Relaxed crystal structures

Mg3CdO4 (Pmn21), relaxed in HSE06:
{"group": "Pmn2_1", "cell": {"a": 6.701, "b": 5.796, "c": 5.274}, "sites": [["Mg", "2a", 0, 0.1749, 0], ["Mg", "4b", 0.2488, 0.6641, 0.0005], ["Cd", "2a", 0, 0.8356, 0.5055], ["O", "2a", 0, 0.1969, 0.6256], ["O", "2a", 0, 0.8402, 0.0815], ["O", "4b", 0.2317, 0.3453, 0.127]]}

Mg3HgO4 (Pmn21), relaxed in HSE06:
{"group": "Pmn2_1", "cell": {"a": 6.706, "b": 5.802, "c": 5.364}, "sites": [["Mg", "2a", 0, 0.1748, 0], ["Mg", "4b", 0.2488, 0.6642, 0.0007], ["Hg", "2a", 0, 0.8353, 0.5034], ["O", "2a", 0, 0.2047, 0.6327], ["O", "2a", 0, 0.8408, 0.0762], ["O", "4b", 0.2265, 0.3488, 0.1339]]}

Mg3ZnO4 (Pmn21), relaxed in HSE06:
{"group": "Pmn2_1", "cell": {"a": 6.537, "b": 5.661, "c": 5.115}, "sites": [["Mg", "2a", 0, 0.164, 0], ["Mg", "4b", 0.2499, 0.6675, -0.0001], ["Zn", "2a", 0, 0.8324, 0.4999], ["O", "2a", 0, 0.1682, 0.6128], ["O", "2a", 0, 0.8322, 0.1095], ["O", "4b", 0.2477, 0.3346, 0.1125]]}

Ca3HgO4 (Pmmn), relaxed in HSE06:
{"group": "Pmmn", "origin": 2, "cell": {"a": 4.791, "b": 7.944, "c": 6.899}, "sites": [["Ca", "2a", 0.25, 0.25, 0.1566], ["Ca", "4e", 0.25, 0.0013, 0.6689], ["Hg", "2b", 0.25, 0.75, 0.1718], ["O", "2a", 0.25, 0.25, 0.8285], ["O", "2b", 0.25, 0.75, 0.8326], ["O", "4e", 0.25, 0.0071, 0.3362]]}

Ca3CdO4 (Pmmn), relaxed in HSE06:
{"group": "Pmmn", "origin": 2, "cell": {"a": 4.763, "b": 7.892, "c": 6.844}, "sites": [["Ca", "2a", 0.25, 0.25, 0.1567], ["Ca", "4e", 0.25, 0.001, 0.6692], ["Cd", "2b", 0.25, 0.75, 0.1709], ["O", "2a", 0.25, 0.25, 0.8283], ["O", "2b", 0.25, 0.75, 0.8398], ["O", "4e", 0.25, 0.0008, 0.3325]]}

MgO (P63mc), relaxed in HSE06:
{"group": "P6_3mc", "cell": {"a": 3.29, "c": 5.03}, "sites": [["Mg", "2b", "1/3", "2/3", 0], ["O", "2b", "1/3", "2/3", 0.3952]]}
